Relaxed structures: Si0.84375Ge0.15625/Si0.71875Ge0.21875Sn0.0625 on Si0.75Ge0.25(001)

Each layer is strained to the substrate's lattice, and an alloy is one quasirandom cell.

Bulk Si0.71875Ge0.21875Sn0.0625, strained in its (001) plane (7 Ge, 23 Si and 2 Sn atoms), relaxed in r2SCAN+rVV10:
32
Lattice="7.7584 0 0 0 7.7584 0 0 0 11.1681" pbc="T T T"
Si 0.038 3.881 0.669
Ge 7.746 7.756 0.673
Si 3.887 0.119 0.783
Si 3.835 3.767 0.777
Ge 5.84 3.751 2.035
Si 5.816 0.136 2.059
Si 1.917 3.863 2.137
Ge 1.942 0.012 2.163
Si 5.838 1.921 3.533
Si 1.922 1.967 3.545
Si 1.941 5.788 3.537
Sn 5.811 5.842 3.516
Si 3.885 1.94 4.888
Si 7.754 1.937 4.887
Si 0.107 5.82 4.99
Si 3.767 5.816 4.997
Si 0.018 0.038 6.278
Si 3.862 0.019 6.302
Si 7.748 3.843 6.259
Si 3.893 3.859 6.282
Si 5.838 0.011 7.641
Si 1.923 0.054 7.646
Ge 1.929 3.819 7.642
Si 5.835 3.865 7.634
Si 1.942 1.913 9.046
Si 5.816 1.946 9.023
Ge 1.839 5.844 8.988
Si 5.927 5.81 8.962
Ge 3.862 1.938 10.44
Ge 0.015 1.963 10.413
Sn 3.912 5.824 10.492
Si 7.732 5.796 10.45

A superlattice of the two layers (18 Ge, 75 Si and 3 Sn atoms), relaxed in r2SCAN:
96
Lattice="7.7584 0 0 0 7.7584 0 0 0 33.0788" pbc="T T T"
Si 0.029 0.01 0.719
Ge 3.844 0.029 0.684
Si 3.829 3.846 0.68
Si 0.044 3.866 0.701
Si 5.83 -0.001 2.046
Ge 5.809 3.878 2.038
Si 1.923 0.028 2.107
Si 1.944 3.846 2.084
Si 5.819 1.915 3.422
Si 1.965 5.814 3.401
Si 5.79 5.841 3.41
Si 1.936 1.941 3.465
Si 3.887 1.935 4.784
Si 7.746 1.938 4.786
Ge -0.001 5.82 4.777
Si 3.877 5.823 4.782
Si 3.879 0.004 6.137
Si 3.884 3.875 6.131
Si 7.751 3.853 6.146
Si 7.755 0.026 6.153
Si 1.94 0.014 7.486
Si 5.816 0.011 7.493
Si 1.937 3.868 7.481
Si 5.819 3.87 7.488
Si 1.933 5.822 8.803
Si 5.824 5.817 8.808
Si 1.937 1.939 8.854
Si 5.82 1.944 8.859
Si 0.002 1.938 10.219
Si 3.876 1.959 10.192
Ge 3.879 5.802 10.183
Ge 7.757 5.824 10.209
Ge 3.887 0.028 11.599
Si 7.752 0.022 11.602
Si 0.021 3.861 11.577
Si 3.858 3.857 11.561
Si 1.948 3.881 12.926
Ge 5.81 3.87 12.944
Si 1.917 0.002 12.953
Si 5.842 0.014 12.989
Si 1.94 1.947 14.271
Si 1.962 5.817 14.288
Si 5.798 5.831 14.322
Si 5.82 1.934 14.358
Si 0.041 1.974 15.647
Si 3.84 1.942 15.656
Ge 0.01 5.791 15.681
Si 3.87 5.824 15.682
Si 3.867 0.02 17.018
Si 3.83 3.867 17.018
Ge 0.015 0.05 17.051
Si 0.054 3.838 17.061
Si 5.784 0.117 18.349
Ge 5.809 3.766 18.344
Ge 1.979 0 18.497
Si 1.956 3.876 18.468
Si 5.797 1.914 19.821
Sn 5.816 5.846 19.837
Si 1.964 1.968 19.858
Si 1.949 5.787 19.875
Si 3.891 1.939 21.229
Si 7.75 1.935 21.155
Si 0.108 5.82 21.311
Si 3.777 5.816 21.326
Si 0.018 0.048 22.579
Si 3.866 0.016 22.629
Si 7.746 3.831 22.56
Si 3.899 3.861 22.609
Si 5.842 3.861 23.949
Si 5.844 0.013 23.955
Si 1.92 0.056 23.958
Ge 1.925 3.815 23.955
Si 5.818 1.944 25.337
Ge 1.836 5.845 25.301
Si 5.93 5.81 25.273
Si 1.942 1.909 25.363
Ge 0.012 1.958 26.726
Ge 3.865 1.936 26.757
Sn 3.915 5.824 26.809
Si 7.728 5.799 26.763
Si 0.035 3.88 28.139
Ge 7.736 7.754 28.159
Si 3.895 0.12 28.275
Si 3.837 3.764 28.265
Ge 5.851 3.747 29.518
Ge 1.936 0.013 29.636
Si 5.819 0.136 29.569
Si 1.904 3.86 29.608
Si 5.853 1.932 31.039
Si 1.901 1.967 31.016
Si 1.932 5.786 31
Sn 5.814 5.828 31.013
Si 3.865 1.968 32.333
Si 0.01 1.937 32.42
Si 0.12 5.818 32.476
Si 3.748 5.785 32.457
